Relaxed structures: Pna21 BeSiN2(010) on P-3m1 BaMg2Sb2(10-11)

4 cells of BeSiN2(010) on 2 of BaMg2Sb2(10-11), with [100] along [1-210]; the film is strained by −2.2% and −3.9% in the plane and +1.7% along its normal. The learned potential PET-MAD placed the film on the substrate, for up to three pairs of terminations. DFT then relaxed up to 6 Å on each side of the interface, with the rest of the substrate held and the rest of the film rigid, and the same atoms of each slab alone.

The interface (12 Ba, 48 Be, 24 Mg, 96 N, 24 Sb and 48 Si atoms), relaxed in r2SCAN+rVV10:
252
Lattice="4.7759 0 0 0 18.277 0 0 0 51.2" pbc="T T F"
Mg 2.39 4.942 6.77
Mg 0.002 14.08 6.77
Sb 0.003 6.345 7.127
Sb 2.391 15.484 7.127
Ba 2.39 8.935 7.353
Ba 0.003 18.073 7.353
Sb 2.39 2.319 7.604
Sb 0.002 11.457 7.604
Mg 0.003 3.673 8.506
Mg 2.391 12.811 8.506
Mg 0.003 6.783 9.994
Mg 2.391 15.921 9.994
Sb 2.388 8.212 10.805
Sb 0 17.351 10.805
Ba 2.388 1.651 11.073
Ba 0 10.789 11.073
Sb 0 4.226 11.312
Sb 2.388 13.364 11.312
Mg 2.388 5.632 12.144
Mg 0 14.771 12.144
Mg 2.388 8.68 13.689
Mg 0 17.818 13.689
Sb 2.388 0.948 14.522
Sb 0 10.086 14.522
Ba 0 3.523 14.761
Ba 2.388 12.661 14.761
Sb 2.388 6.098 15
Sb 0 15.236 15
Mg 0 7.504 15.832
Mg 2.388 16.642 15.832
Mg 2.388 1.413 17.378
Mg 0 10.552 17.378
Sb 0 2.82 18.21
Sb 2.388 11.958 18.21
Ba 2.388 5.395 18.449
Ba 0 14.533 18.449
Sb 0 7.97 18.688
Sb 2.388 17.108 18.688
Mg 0 0.237 19.52
Mg 2.388 9.376 19.52
Mg 0 3.285 21.066
Mg 2.388 12.424 21.066
Sb 2.388 4.692 21.898
Sb 0 13.83 21.898
Ba 0.076 7.295 22.107
Ba 2.314 16.409 22.17
Sb 4.668 0.687 22.339
Sb 2.5 9.795 22.333
Mg 0.128 11.145 22.966
Mg 2.246 2.084 23.114
Mg 2.557 5.283 24.695
Mg 4.642 14.372 24.791
Sb 0.363 6.808 25.502
Sb 0.359 11.778 25.66
Ba 4.617 0.042 25.815
Sb 2.101 15.841 25.763
Sb 2.248 2.654 25.91
Ba 2.632 9.248 26.148
Mg 0.053 4.135 26.539
Mg 2.329 13.188 26.997
N 0.851 0.42 28.331
Si 0.605 6.669 28.269
N 0.755 9.565 28.318
Si 0.566 11.23 28.296
Si 0.884 15.772 28.281
Si 0.874 2.085 28.385
N 0.724 4.992 28.351
N 3.828 7.367 28.429
N 3.777 11.962 28.439
N 0.914 14.074 28.364
N 4.092 16.459 28.404
N 4.085 2.783 28.47
Be 4.141 4.35 28.839
Be 4.159 8.897 28.763
Be 4.269 13.487 28.774
Be 4.255 18.023 28.761
N 1.455 7.281 29.721
N 1.645 16.408 29.738
Be 1.649 18.128 29.742
Si 3.253 2.158 29.834
N 1.645 2.713 29.797
Be 1.564 4.436 29.777
Si 3.072 6.751 29.824
Be 1.53 9.007 29.759
N 1.429 11.845 29.758
Be 1.6 13.584 29.832
Si 3.26 15.884 29.796
N 3.26 0.431 29.885
N 3.155 5.024 29.926
N 3.156 9.597 29.887
Si 3.045 11.323 29.86
N 3.254 14.154 29.889
N 0.846 0.422 31.316
Be 0.823 2.15 31.305
N 3.962 2.72 31.313
N 0.791 5 31.323
Be 0.72 6.724 31.269
N 3.857 7.296 31.289
Si 3.931 9.019 31.336
N 0.773 9.562 31.317
Be 0.711 11.284 31.289
N 3.859 11.865 31.303
N 0.829 14.131 31.329
Be 0.828 15.864 31.281
N 3.97 16.424 31.292
Si 4.007 18.149 31.344
Si 3.956 4.45 31.357
Si 3.981 13.591 31.35
N 3.21 0.429 32.765
Be 3.177 2.156 32.768
N 1.547 2.72 32.783
Si 1.568 4.449 32.767
N 3.18 5.005 32.779
Be 3.14 6.732 32.764
N 1.506 7.289 32.764
Si 1.554 9.014 32.761
N 3.167 9.573 32.768
Be 3.139 11.296 32.774
N 1.51 11.858 32.77
Si 1.584 13.584 32.777
N 3.197 14.143 32.772
Be 3.178 15.868 32.762
N 1.55 16.426 32.779
Si 1.594 18.154 32.77
N 0.805 0.437 34.208
Si 0.76 2.163 34.225
N 3.923 2.715 34.243
Be 3.949 4.444 34.229
N 0.805 5.006 34.208
Si 0.76 6.733 34.225
N 3.923 7.284 34.243
Be 3.949 9.013 34.229
N 0.805 9.575 34.208
Si 0.76 11.302 34.225
N 3.923 11.854 34.243
Be 3.949 13.582 34.229
N 0.805 14.145 34.208
Si 0.76 15.871 34.225
N 3.923 16.423 34.243
Be 3.949 18.152 34.229
N 3.191 0.436 35.701
Si 3.149 2.163 35.687
N 1.537 2.714 35.667
Be 1.56 4.443 35.683
N 3.191 5.006 35.701
Si 3.149 6.733 35.687
N 1.537 7.283 35.667
Be 1.56 9.012 35.683
N 3.191 9.575 35.701
Si 3.149 11.302 35.687
N 1.537 11.852 35.667
Be 1.56 13.581 35.683
N 3.191 14.144 35.701
Si 3.149 15.871 35.687
N 1.537 16.421 35.667
Be 1.56 18.15 35.683
Be 0.772 2.157 37.146
N 3.913 2.726 37.129
Si 3.964 4.448 37.141
Be 0.772 6.726 37.146
N 3.913 7.295 37.129
Si 3.964 9.017 37.141
Be 0.772 11.295 37.146
N 3.913 11.864 37.129
Si 3.964 13.587 37.141
Be 0.772 15.864 37.146
N 3.913 16.434 37.129
Si 3.964 18.156 37.141
N 0.8 0.432 37.163
N 0.8 5.001 37.163
N 0.8 9.57 37.163
N 0.8 14.139 37.163
N 3.189 0.432 38.584
Be 3.159 2.156 38.601
N 1.525 2.725 38.62
Si 1.577 4.447 38.605
N 3.189 5.001 38.584
Be 3.159 6.725 38.601
N 1.525 7.294 38.62
Si 1.577 9.016 38.605
N 3.189 9.57 38.584
Be 3.159 11.295 38.601
N 1.525 11.863 38.62
Si 1.577 13.585 38.605
N 3.189 14.139 38.584
Be 3.159 15.864 38.601
N 1.525 16.432 38.62
Si 1.577 18.155 38.605
N 0.805 0.437 40.044
N 0.805 5.006 40.044
N 0.805 9.575 40.044
N 0.805 14.145 40.044
Si 0.76 2.163 40.061
N 3.923 2.715 40.072
Be 3.949 4.444 40.066
Si 0.76 6.733 40.061
N 3.923 7.284 40.072
Be 3.949 9.013 40.066
Si 0.76 11.302 40.061
N 3.923 11.853 40.072
Be 3.949 13.582 40.066
Si 0.76 15.871 40.061
N 3.923 16.423 40.072
Be 3.949 18.152 40.066
N 3.201 0.437 41.531
Si 3.142 2.164 41.502
N 1.529 2.717 41.5
Be 1.571 4.436 41.477
N 3.201 5.006 41.531
Si 3.142 6.733 41.502
N 1.529 7.286 41.5
Be 1.571 9.005 41.477
N 3.201 9.576 41.531
Si 3.142 11.302 41.502
N 1.529 11.855 41.5
Be 1.571 13.574 41.477
N 3.201 14.145 41.531
Si 3.142 15.871 41.502
N 1.529 16.425 41.5
Be 1.571 18.143 41.477
N 0.793 0.446 42.998
N 3.899 2.725 42.959
Si 3.969 4.45 42.988
N 0.793 5.015 42.998
N 3.899 7.295 42.959
Si 3.969 9.019 42.988
N 0.793 9.584 42.998
N 3.899 11.864 42.959
Si 3.969 13.588 42.988
N 0.793 14.153 42.998
N 3.899 16.433 42.959
Si 3.969 18.158 42.988
Be 0.749 2.164 43.058
Be 0.749 6.733 43.058
Be 0.749 11.302 43.058
Be 0.749 15.871 43.058
Be 2.974 2.064 44.226
Si 1.709 4.297 44.237
Be 2.974 6.633 44.226
Si 1.709 8.866 44.237
Be 2.974 11.202 44.226
Si 1.709 13.436 44.237
Be 2.974 15.772 44.226
Si 1.709 18.005 44.237
N 3.187 0.476 44.397
N 3.187 5.045 44.397
N 3.187 9.615 44.397
N 3.187 14.184 44.397
N 1.52 2.703 44.472
N 1.52 7.272 44.472
N 1.52 11.842 44.472
N 1.52 16.411 44.472

The strained slab of Pna21 BeSiN2(010) alone (48 Be, 96 N and 48 Si atoms), relaxed in r2SCAN+rVV10:
192
Lattice="4.7759 0 0 0 18.277 0 0 0 30.24" pbc="T T F"
N 0.823 0.416 7.049
N 0.823 4.985 7.049
N 0.824 9.555 7.049
N 0.824 14.124 7.049
N 3.934 2.755 7.12
N 3.934 7.324 7.12
N 3.934 11.893 7.12
N 3.934 16.463 7.12
Si 0.641 2.012 7.271
Be 4.133 4.351 7.285
Si 0.641 6.582 7.271
Be 4.133 8.92 7.286
Si 0.642 11.151 7.271
Be 4.133 13.489 7.285
Si 0.641 15.72 7.271
Be 4.133 18.058 7.285
Si 3.151 2.162 8.533
N 1.548 2.725 8.527
Be 1.594 4.442 8.462
Si 3.151 6.732 8.533
N 1.548 7.294 8.527
Be 1.594 9.012 8.462
Si 3.151 11.301 8.533
N 1.548 11.864 8.527
Be 1.594 13.581 8.462
Si 3.151 15.87 8.533
N 1.548 16.433 8.527
Be 1.594 18.15 8.462
N 3.211 0.434 8.569
N 3.211 5.004 8.569
N 3.211 9.573 8.569
N 3.211 14.142 8.569
N 0.811 0.429 10.027
Be 0.768 2.149 10.042
N 3.915 2.715 10.001
Si 3.972 4.444 10.023
N 0.811 4.998 10.027
Be 0.768 6.719 10.042
N 3.915 7.284 10.001
Si 3.972 9.014 10.023
N 0.811 9.567 10.027
Be 0.768 11.288 10.042
N 3.915 11.853 10.001
Si 3.972 13.583 10.023
N 0.811 14.137 10.027
Be 0.768 15.857 10.042
N 3.915 16.423 10.001
Si 3.972 18.152 10.023
N 3.195 0.427 11.462
Be 3.163 2.153 11.468
N 1.534 2.719 11.487
Si 1.58 4.447 11.469
N 3.195 4.997 11.462
Be 3.163 6.722 11.468
N 1.534 7.288 11.487
Si 1.58 9.016 11.469
N 3.195 9.566 11.462
Be 3.163 11.292 11.468
N 1.534 11.857 11.487
Si 1.58 13.585 11.469
N 3.195 14.135 11.462
Be 3.163 15.861 11.468
N 1.534 16.427 11.487
Si 1.58 18.155 11.469
N 0.809 0.433 12.911
Si 0.763 2.16 12.928
N 3.927 2.712 12.946
Be 3.952 4.441 12.933
N 0.809 5.003 12.911
Si 0.763 6.729 12.928
N 3.927 7.281 12.946
Be 3.952 9.01 12.933
N 0.809 9.572 12.911
Si 0.763 11.298 12.928
N 3.927 11.85 12.946
Be 3.952 13.579 12.933
N 0.809 14.141 12.911
Si 0.763 15.868 12.928
N 3.927 16.419 12.946
Be 3.952 18.148 12.933
N 3.195 0.433 14.404
Si 3.153 2.16 14.39
N 1.54 2.71 14.37
Be 1.563 4.439 14.386
N 3.195 5.002 14.404
Si 3.153 6.729 14.39
N 1.54 7.279 14.37
Be 1.563 9.008 14.386
N 3.195 9.571 14.404
Si 3.153 11.298 14.39
N 1.54 11.849 14.37
Be 1.563 13.578 14.386
N 3.195 14.141 14.404
Si 3.153 15.868 14.39
N 1.54 16.418 14.37
Be 1.563 18.147 14.386
Be 0.775 2.153 15.849
N 3.917 2.722 15.832
Si 3.968 4.444 15.844
Be 0.775 6.723 15.849
N 3.917 7.292 15.832
Si 3.968 9.014 15.844
Be 0.775 11.292 15.849
N 3.917 11.861 15.832
Si 3.968 13.583 15.844
Be 0.775 15.861 15.849
N 3.917 16.43 15.832
Si 3.968 18.152 15.844
N 0.804 0.428 15.866
N 0.804 4.997 15.866
N 0.804 9.567 15.866
N 0.804 14.136 15.866
N 3.192 0.428 17.287
Be 3.163 2.153 17.304
N 1.528 2.721 17.324
Si 1.58 4.443 17.308
N 3.192 4.997 17.287
Be 3.163 6.722 17.304
N 1.528 7.29 17.324
Si 1.58 9.012 17.308
N 3.192 9.567 17.287
Be 3.163 11.291 17.304
N 1.528 11.86 17.324
Si 1.58 13.582 17.308
N 3.192 14.136 17.287
Be 3.163 15.86 17.304
N 1.528 16.429 17.324
Si 1.58 18.151 17.308
N 0.809 0.433 18.747
N 0.809 5.003 18.747
N 0.809 9.572 18.747
N 0.809 14.141 18.747
Si 0.763 2.16 18.764
N 3.926 2.712 18.776
Be 3.952 4.441 18.769
Si 0.763 6.729 18.764
N 3.926 7.281 18.776
Be 3.952 9.01 18.769
Si 0.763 11.298 18.764
N 3.926 11.85 18.776
Be 3.952 13.579 18.769
Si 0.763 15.868 18.764
N 3.926 16.419 18.776
Be 3.952 18.148 18.769
N 3.205 0.434 20.234
Si 3.145 2.16 20.206
N 1.533 2.713 20.203
Be 1.574 4.432 20.18
N 3.205 5.003 20.234
Si 3.145 6.729 20.206
N 1.533 7.283 20.203
Be 1.574 9.001 20.18
N 3.205 9.572 20.234
Si 3.145 11.299 20.206
N 1.533 11.852 20.203
Be 1.574 13.571 20.18
N 3.205 14.141 20.234
Si 3.145 15.868 20.206
N 1.533 16.421 20.203
Be 1.574 18.14 20.18
N 0.796 0.442 21.701
N 3.902 2.722 21.662
Si 3.973 4.447 21.692
N 0.796 5.011 21.701
N 3.902 7.291 21.662
Si 3.973 9.016 21.692
N 0.796 9.581 21.701
N 3.902 11.86 21.662
Si 3.973 13.585 21.692
N 0.796 14.15 21.701
N 3.902 16.43 21.662
Si 3.973 18.154 21.692
Be 0.752 2.16 21.761
Be 0.752 6.729 21.761
Be 0.752 11.299 21.761
Be 0.752 15.868 21.761
Be 2.978 2.06 22.929
Si 1.713 4.294 22.94
Be 2.978 6.63 22.929
Si 1.713 8.863 22.94
Be 2.978 11.199 22.929
Si 1.713 13.432 22.94
Be 2.978 15.768 22.929
Si 1.713 18.001 22.94
N 3.19 0.473 23.1
N 3.19 5.042 23.1
N 3.19 9.611 23.1
N 3.19 14.181 23.1
N 1.524 2.7 23.175
N 1.524 7.269 23.175
N 1.524 11.838 23.175
N 1.524 16.407 23.175

The interface (12 Ba, 48 Be, 24 Mg, 96 N, 24 Sb and 48 Si atoms), relaxed in r2SCAN+rVV10:
252
Lattice="4.7759 0 0 0 18.277 0 0 0 51.2" pbc="T T F"
Mg 2.39 4.942 6.745
Mg 0.002 14.08 6.745
Sb 0.003 6.345 7.102
Sb 2.391 15.484 7.102
Ba 2.39 8.935 7.327
Ba 0.003 18.073 7.327
Sb 2.39 2.319 7.579
Sb 0.002 11.457 7.579
Mg 0.003 3.673 8.481
Mg 2.391 12.811 8.481
Mg 0.003 6.783 9.969
Mg 2.391 15.921 9.969
Sb 2.388 8.212 10.78
Sb 0 17.351 10.78
Ba 2.388 1.651 11.047
Ba 0 10.789 11.047
Sb 0 4.226 11.287
Sb 2.388 13.364 11.287
Mg 2.388 5.632 12.119
Mg 0 14.771 12.119
Mg 2.388 8.68 13.664
Mg 0 17.818 13.664
Sb 2.388 0.948 14.497
Sb 0 10.086 14.497
Ba 0 3.523 14.736
Ba 2.388 12.661 14.736
Sb 2.388 6.098 14.975
Sb 0 15.236 14.975
Mg 0 7.504 15.807
Mg 2.388 16.642 15.807
Mg 2.388 1.413 17.352
Mg 0 10.552 17.352
Sb 0 2.82 18.185
Sb 2.388 11.958 18.185
Ba 2.388 5.395 18.424
Ba 0 14.533 18.424
Sb 0 7.97 18.663
Sb 2.388 17.108 18.663
Mg 0 0.237 19.495
Mg 2.388 9.376 19.495
Mg 0 3.285 21.041
Mg 2.388 12.424 21.041
Sb 2.388 4.692 21.873
Sb 0 13.83 21.873
Ba 2.32 16.423 22.09
Ba 0.065 7.273 22.167
Sb 4.67 0.658 22.317
Sb 2.5 9.825 22.328
Mg 2.268 2.021 22.94
Mg 0.149 11.225 23.105
Mg 2.416 5.259 24.744
Mg 4.644 14.382 24.677
Sb 2.062 15.889 25.494
Sb 1.97 2.638 25.65
Sb 0.205 6.661 25.801
Ba 2.513 9.146 25.83
Sb 0.183 11.782 25.907
Ba 4.534 0.028 26.067
Mg 2.437 13.216 26.563
Mg 4.529 3.861 26.777
Si 1.549 6.832 28.321
N 3.086 7.513 28.343
Si 1.83 16.016 28.323
N 1.638 0.631 28.418
Si 1.851 2.326 28.355
N 3.404 3.009 28.417
N 1.524 5.121 28.445
N 1.534 9.744 28.434
Si 1.536 11.435 28.418
N 3.076 12.119 28.396
N 1.634 14.321 28.439
N 3.361 16.689 28.396
Be 3.008 4.53 28.768
Be 2.978 9.025 28.754
Be 3.061 13.634 28.829
Be 3.073 18.184 28.76
N 0.907 16.608 29.739
Si 0.824 0.058 29.83
Be 4.075 2.362 29.838
N 0.925 2.885 29.784
Be 3.886 6.912 29.776
N 0.728 7.437 29.767
Si 0.718 9.16 29.828
Be 3.883 11.482 29.806
N 0.719 12.039 29.816
Si 0.788 13.771 29.847
Be 4.051 16.078 29.801
N 3.991 0.636 29.914
Si 0.762 4.609 29.878
N 3.925 5.193 29.939
N 3.892 9.752 29.904
N 3.971 14.349 29.944
N 1.58 0.596 31.307
Be 1.628 2.32 31.302
N 3.253 2.902 31.347
N 1.531 5.165 31.331
Be 1.544 6.894 31.297
N 3.171 7.467 31.342
N 1.5 9.726 31.294
Be 1.539 11.462 31.31
N 3.174 12.04 31.348
N 1.558 14.313 31.311
Be 1.624 16.045 31.282
N 3.256 16.615 31.338
Si 3.2 0.059 31.36
Si 3.152 4.625 31.379
Si 3.12 9.189 31.357
Si 3.17 13.767 31.377
Be 0.81 0.046 32.788
N 3.958 0.618 32.791
Si 4 2.344 32.791
N 0.838 2.89 32.792
Be 0.785 4.619 32.801
N 3.932 5.188 32.795
Si 3.967 6.915 32.775
N 0.807 7.459 32.794
Be 0.769 9.183 32.786
N 3.914 9.752 32.776
Si 3.967 11.478 32.777
N 0.808 12.026 32.796
Be 0.793 13.755 32.793
N 3.945 14.326 32.796
Si 3.998 16.056 32.785
N 0.841 16.598 32.787
Be 3.178 0.05 34.242
Si 1.595 2.34 34.246
N 3.207 2.894 34.225
Be 3.178 4.619 34.242
Si 1.595 6.91 34.246
N 3.207 7.464 34.225
Be 3.178 9.188 34.242
Si 1.595 11.479 34.246
N 3.207 12.033 34.225
Be 3.178 13.757 34.242
Si 1.595 16.048 34.246
N 3.207 16.602 34.225
N 1.543 0.618 34.262
N 1.543 5.187 34.262
N 1.543 9.757 34.262
N 1.543 14.326 34.262
Si 0.778 0.057 35.702
N 3.942 0.609 35.721
Be 3.967 2.337 35.707
N 0.824 2.9 35.685
Si 0.778 4.626 35.702
N 3.942 5.178 35.721
Be 3.967 6.907 35.707
N 0.824 7.469 35.685
Si 0.778 9.195 35.702
N 3.942 9.747 35.721
Be 3.967 11.476 35.707
N 0.824 12.038 35.685
Si 0.778 13.765 35.702
N 3.942 14.316 35.721
Be 3.967 16.045 35.707
N 0.824 16.608 35.685
N 1.555 0.607 37.145
N 1.555 5.176 37.145
N 1.555 9.746 37.145
N 1.555 14.315 37.145
Si 3.168 0.057 37.165
Be 1.578 2.336 37.161
N 3.209 2.899 37.179
Si 3.168 4.626 37.165
Be 1.578 6.905 37.161
N 3.209 7.468 37.179
Si 3.168 9.195 37.165
Be 1.578 11.475 37.161
N 3.209 12.038 37.179
Si 3.168 13.765 37.165
Be 1.578 16.044 37.161
N 3.209 16.607 37.179
Be 0.79 0.05 38.624
N 3.932 0.619 38.606
Si 3.982 2.341 38.619
N 0.818 2.894 38.641
Be 0.79 4.62 38.624
N 3.932 5.189 38.606
Si 3.982 6.911 38.619
N 0.818 7.464 38.641
Be 0.79 9.189 38.624
N 3.932 9.758 38.606
Si 3.982 11.48 38.619
N 0.818 12.033 38.641
Be 0.79 13.758 38.624
N 3.932 14.327 38.606
Si 3.982 16.049 38.619
N 0.818 16.602 38.641
Be 3.178 0.05 40.078
N 1.546 0.618 40.09
Si 1.595 2.34 40.083
N 3.207 2.894 40.062
Be 3.178 4.619 40.078
N 1.546 5.187 40.09
Si 1.595 6.91 40.083
N 3.207 7.464 40.062
Be 3.178 9.188 40.078
N 1.546 9.756 40.09
Si 1.595 11.479 40.083
N 3.207 12.033 40.062
Be 3.178 13.757 40.078
N 1.546 14.325 40.09
Si 1.595 16.048 40.083
N 3.207 16.602 40.062
Si 0.772 0.056 41.517
Be 3.972 2.331 41.5
N 0.826 2.902 41.517
Si 0.772 4.625 41.517
Be 3.972 6.9 41.5
N 0.826 7.471 41.517
Si 0.772 9.194 41.517
Be 3.972 11.47 41.5
N 0.826 12.04 41.517
Si 0.772 13.764 41.517
Be 3.972 16.039 41.5
N 0.826 16.61 41.517
N 3.931 0.605 41.552
N 3.931 5.174 41.552
N 3.931 9.743 41.552
N 3.931 14.312 41.552
Si 3.156 0.064 43.018
N 1.546 0.613 42.972
N 3.208 2.907 43.013
Si 3.156 4.633 43.018
N 1.546 5.183 42.972
N 3.208 7.476 43.013
Si 3.156 9.202 43.018
N 1.546 9.752 42.972
N 3.208 12.046 43.013
Si 3.156 13.771 43.018
N 1.546 14.321 42.972
N 3.208 16.615 43.013
Be 1.608 2.347 43.058
Be 1.608 6.916 43.058
Be 1.608 11.485 43.058
Be 1.608 16.054 43.058
Si 4.206 2.258 44.233
Si 4.206 6.827 44.233
Si 4.206 11.397 44.233
Si 4.206 15.966 44.233
Be 0.679 4.503 44.256
Be 0.679 9.073 44.256
Be 0.679 13.642 44.256
Be 0.679 18.211 44.256
N 3.967 0.631 44.416
N 3.967 5.2 44.416
N 3.967 9.769 44.416
N 3.967 14.338 44.416
N 0.874 2.956 44.492
N 0.874 7.525 44.492
N 0.874 12.095 44.492
N 0.874 16.664 44.492

The strained slab of Pna21 BeSiN2(010) alone (48 Be, 96 N and 48 Si atoms), relaxed in r2SCAN+rVV10:
192
Lattice="4.7759 0 0 0 18.277 0 0 0 30.24" pbc="T T F"
N 3.255 2.953 7.045
N 3.255 7.522 7.045
N 3.255 12.091 7.045
N 3.255 16.66 7.045
N 1.571 0.63 7.122
N 1.571 5.199 7.122
N 1.571 9.768 7.122
N 1.571 14.338 7.122
Si 1.81 2.257 7.3
Be 3.073 4.507 7.266
Si 1.81 6.826 7.3
Be 3.073 9.076 7.266
Si 1.81 11.395 7.3
Be 3.073 13.645 7.266
Si 1.81 15.965 7.3
Be 3.073 18.214 7.266
Si 0.763 0.063 8.521
Be 3.987 2.343 8.488
N 0.813 2.904 8.529
Si 0.763 4.632 8.521
Be 3.987 6.912 8.488
N 0.813 7.473 8.529
Si 0.763 9.202 8.521
Be 3.987 11.482 8.488
N 0.813 12.043 8.529
Si 0.763 13.771 8.521
Be 3.987 16.051 8.488
N 0.813 16.612 8.529
N 3.929 0.615 8.572
N 3.929 5.184 8.572
N 3.929 9.753 8.572
N 3.929 14.322 8.572
Si 3.155 0.055 10.024
N 1.536 0.603 9.995
Be 1.578 2.33 10.034
N 3.206 2.898 10.028
Si 3.155 4.624 10.024
N 1.536 5.172 9.995
Be 1.577 6.9 10.034
N 3.206 7.468 10.027
Si 3.155 9.194 10.024
N 1.536 9.741 9.995
Be 1.577 11.469 10.034
N 3.206 12.037 10.027
Si 3.155 13.763 10.024
N 1.536 14.311 9.995
Be 1.578 16.038 10.034
N 3.206 16.606 10.027
Be 0.782 0.05 11.472
N 3.928 0.615 11.46
Si 3.974 2.342 11.465
N 0.813 2.892 11.487
Be 0.781 4.619 11.472
N 3.928 5.184 11.46
Si 3.974 6.911 11.465
N 0.813 7.461 11.487
Be 0.781 9.188 11.472
N 3.928 9.753 11.46
Si 3.974 11.48 11.465
N 0.813 12.031 11.487
Be 0.782 13.758 11.472
N 3.928 14.323 11.46
Si 3.974 16.049 11.465
N 0.813 16.6 11.487
Be 3.172 0.048 12.926
N 1.537 0.617 12.946
Si 1.589 2.339 12.93
N 3.201 2.893 12.909
Be 3.172 4.617 12.926
N 1.537 5.186 12.946
Si 1.589 6.908 12.93
N 3.201 7.462 12.909
Be 3.172 9.187 12.926
N 1.537 9.755 12.946
Si 1.589 11.477 12.93
N 3.201 12.031 12.909
Be 3.172 13.756 12.926
N 1.537 14.324 12.946
Si 1.589 16.047 12.93
N 3.201 16.601 12.909
Si 0.772 0.055 14.386
N 3.936 0.607 14.405
Be 3.961 2.336 14.391
N 0.818 2.898 14.369
Si 0.772 4.625 14.386
N 3.936 5.176 14.405
Be 3.961 6.905 14.391
N 0.818 7.467 14.369
Si 0.772 9.194 14.386
N 3.936 9.746 14.405
Be 3.961 11.474 14.391
N 0.818 12.037 14.369
Si 0.772 13.763 14.386
N 3.936 14.315 14.405
Be 3.961 16.044 14.391
N 0.818 16.606 14.369
Si 3.162 0.055 15.849
N 1.549 0.606 15.829
Be 1.572 2.334 15.845
Si 3.162 4.625 15.849
N 1.549 5.175 15.829
Be 1.572 6.904 15.845
Si 3.162 9.194 15.849
N 1.549 9.744 15.829
Be 1.572 11.473 15.845
Si 3.162 13.763 15.849
N 1.549 14.313 15.829
Be 1.572 16.042 15.845
N 3.204 2.898 15.863
N 3.204 7.467 15.863
N 3.204 12.036 15.863
N 3.204 16.605 15.863
Be 0.784 0.049 17.308
N 3.926 0.618 17.29
Si 3.976 2.34 17.303
N 0.812 2.893 17.325
Be 0.784 4.618 17.308
N 3.926 5.187 17.29
Si 3.976 6.909 17.303
N 0.812 7.462 17.325
Be 0.784 9.187 17.308
N 3.926 9.756 17.29
Si 3.976 11.478 17.303
N 0.812 12.031 17.325
Be 0.784 13.756 17.308
N 3.926 14.326 17.29
Si 3.976 16.048 17.303
N 0.812 16.601 17.325
N 3.201 2.893 18.746
N 3.201 7.462 18.746
N 3.201 12.031 18.746
N 3.201 16.601 18.746
Be 3.172 0.048 18.763
N 1.54 0.616 18.774
Si 1.589 2.339 18.767
Be 3.172 4.617 18.763
N 1.54 5.185 18.774
Si 1.589 6.908 18.767
Be 3.172 9.187 18.763
N 1.54 9.755 18.774
Si 1.589 11.477 18.767
Be 3.172 13.756 18.763
N 1.54 14.324 18.774
Si 1.589 16.047 18.767
Si 0.766 0.054 20.202
N 3.926 0.603 20.236
Be 3.966 2.329 20.184
N 0.82 2.9 20.201
Si 0.766 4.624 20.202
N 3.926 5.172 20.236
Be 3.966 6.899 20.184
N 0.82 7.469 20.201
Si 0.766 9.193 20.202
N 3.926 9.741 20.236
Be 3.966 11.468 20.184
N 0.82 12.039 20.201
Si 0.766 13.762 20.202
N 3.926 14.311 20.236
Be 3.966 16.037 20.184
N 0.82 16.608 20.201
Si 3.15 0.062 21.702
N 1.54 0.612 21.656
Be 1.602 2.345 21.742
N 3.202 2.905 21.698
Si 3.15 4.631 21.702
N 1.54 5.181 21.656
Be 1.602 6.914 21.742
N 3.202 7.475 21.698
Si 3.15 9.2 21.702
N 1.54 9.75 21.656
Be 1.602 11.483 21.742
N 3.202 12.044 21.698
Si 3.15 13.77 21.702
N 1.54 14.32 21.656
Be 1.602 16.053 21.742
N 3.202 16.613 21.698
Si 4.2 2.257 22.917
Be 0.674 4.502 22.941
Si 4.2 6.826 22.917
Be 0.674 9.071 22.941
Si 4.2 11.395 22.917
Be 0.674 13.64 22.941
Si 4.2 15.964 22.917
Be 0.674 18.21 22.941
N 3.961 0.629 23.1
N 3.961 5.198 23.1
N 3.961 9.768 23.1
N 3.961 14.337 23.1
N 0.868 2.954 23.176
N 0.868 7.524 23.176
N 0.868 12.093 23.176
N 0.868 16.662 23.176
